Relaxed structures: Fm-3m CsF(100) on F-43m TmNiSb(110)

3 cells of CsF(100) on 2 of TmNiSb(110), with [011] along [1-10]; the film is strained by +4.8% and −1.2% in the plane and −0.6% along its normal. The learned potential PET-MAD placed the film on the substrate, for up to three pairs of terminations. DFT then relaxed up to 6 Å on each side of the interface, with the rest of the substrate held and the rest of the film rigid, and the same atoms of each slab alone.

The interface (21 Cs, 21 F, 20 Ni, 20 Sb and 20 Tm atoms), relaxed in r2SCAN+rVV10:
102
Lattice="4.4076 0 0 0 12.4665 0 0 0 56" pbc="T T F"
Sb 2.203 0.06 7.343
Sb 2.203 6.293 7.343
Tm 2.201 3.171 7.396
Tm 2.201 9.404 7.396
Ni 4.404 1.489 7.595
Ni 4.404 7.723 7.595
Sb 4.405 3.13 9.649
Sb 4.405 9.363 9.649
Tm 0 0.003 9.674
Ni 2.203 4.648 9.669
Tm 0 6.236 9.674
Ni 2.203 10.881 9.669
Sb 2.204 0 11.917
Ni 0 1.558 11.917
Tm 2.204 3.117 11.917
Sb 2.204 6.233 11.917
Ni 0 7.792 11.917
Tm 2.204 9.35 11.917
Tm 0 0 14.121
Sb 0 3.117 14.121
Ni 2.204 4.675 14.121
Tm 0 6.233 14.121
Sb 0 9.35 14.121
Ni 2.204 10.908 14.121
Sb 2.204 0 16.325
Ni 0 1.558 16.325
Tm 2.204 3.117 16.325
Sb 2.204 6.233 16.325
Ni 0 7.792 16.325
Tm 2.204 9.35 16.325
Tm 0 0 18.529
Sb 0 3.117 18.529
Ni 2.204 4.675 18.529
Tm 0 6.233 18.529
Sb 0 9.35 18.529
Ni 2.204 10.908 18.529
Sb 2.204 0 20.733
Ni 0 1.558 20.733
Tm 2.204 3.117 20.733
Sb 2.204 6.233 20.733
Ni 0 7.792 20.733
Tm 2.204 9.35 20.733
Sb 0 3.113 22.913
Ni 2.204 4.694 22.917
Sb 0 9.347 22.95
Ni 2.204 10.913 22.942
Tm 0 6.236 22.962
Tm 0 12.452 22.955
Ni 0.001 1.511 25.118
Tm 2.205 3.113 25.081
Ni 0.001 7.771 25.144
Sb 2.204 0.029 25.196
Sb 2.204 6.294 25.18
Tm 2.204 9.37 25.176
Ni 2.205 4.627 27.093
Ni 2.205 10.872 27.217
Sb 0.001 3.145 27.258
Sb 0.001 9.359 27.448
Tm 0.001 0.019 27.485
Tm 0.001 6.174 27.489
F 0.002 0.419 29.586
F 0.001 5.906 29.604
Cs 2.207 3.001 30.198
Cs 2.206 7.639 30.529
Cs 2.206 11.242 30.658
F 0 9.45 31.195
F 2.217 3.218 33.506
Cs 0.012 5.326 33.64
Cs 0.013 1.144 33.703
F 2.217 7.259 33.733
F 2.218 11.678 33.743
Cs 0.021 9.448 33.85
F 0.015 1.146 36.664
Cs 2.219 3.224 36.664
F 0.015 5.301 36.664
Cs 2.219 7.379 36.664
F 0.015 9.457 36.664
Cs 2.219 11.535 36.664
Cs 0.015 1.146 39.622
F 2.219 3.224 39.622
Cs 0.015 5.301 39.622
F 2.219 7.379 39.622
Cs 0.015 9.457 39.622
F 2.219 11.535 39.622
F 0.015 1.146 42.581
Cs 2.219 3.224 42.581
F 0.015 5.301 42.581
Cs 2.219 7.379 42.581
F 0.015 9.457 42.581
Cs 2.219 11.535 42.581
Cs 0.024 1.155 45.545
Cs 0.024 5.311 45.545
Cs 0.024 9.466 45.545
F 2.212 3.229 45.599
F 2.212 7.384 45.599
F 2.212 11.54 45.599
F 0.009 1.145 48.429
F 0.009 5.301 48.429
F 0.009 9.456 48.429
Cs 2.216 3.225 48.527
Cs 2.216 7.38 48.527
Cs 2.216 11.536 48.527

The strained slab of Fm-3m CsF(100) alone (21 Cs and 21 F atoms), relaxed in r2SCAN+rVV10:
42
Lattice="4.4076 0 0 0 12.4665 0 0 0 32" pbc="T T F"
Cs 2.216 3.236 7.085
Cs 2.215 7.396 7.087
Cs 2.215 11.54 7.089
F 0.005 1.155 7.185
F 0.005 5.318 7.18
F 0.006 9.467 7.181
F 2.219 3.241 10.008
F 2.219 7.393 10.015
F 2.219 11.561 10.02
Cs 0.021 1.165 10.071
Cs 0.02 5.308 10.072
Cs 0.021 9.47 10.085
F 0.028 1.136 13.052
Cs 2.232 3.214 13.052
F 0.028 5.291 13.052
Cs 2.232 7.369 13.052
F 0.028 9.447 13.052
Cs 2.232 11.525 13.052
Cs 0.028 1.136 16.01
F 2.232 3.214 16.01
Cs 0.028 5.291 16.01
F 2.232 7.369 16.01
Cs 0.028 9.447 16.01
F 2.232 11.525 16.01
F 0.028 1.136 18.968
Cs 2.232 3.214 18.968
F 0.028 5.291 18.968
Cs 2.232 7.369 18.968
F 0.028 9.447 18.968
Cs 2.232 11.525 18.968
Cs 0.037 1.145 21.933
Cs 0.037 5.3 21.933
Cs 0.037 9.456 21.933
F 2.225 3.219 21.987
F 2.225 7.374 21.987
F 2.225 11.53 21.987
F 0.023 1.135 24.817
F 0.023 5.291 24.817
F 0.023 9.446 24.817
Cs 2.23 3.215 24.915
Cs 2.23 7.37 24.915
Cs 2.23 11.526 24.915
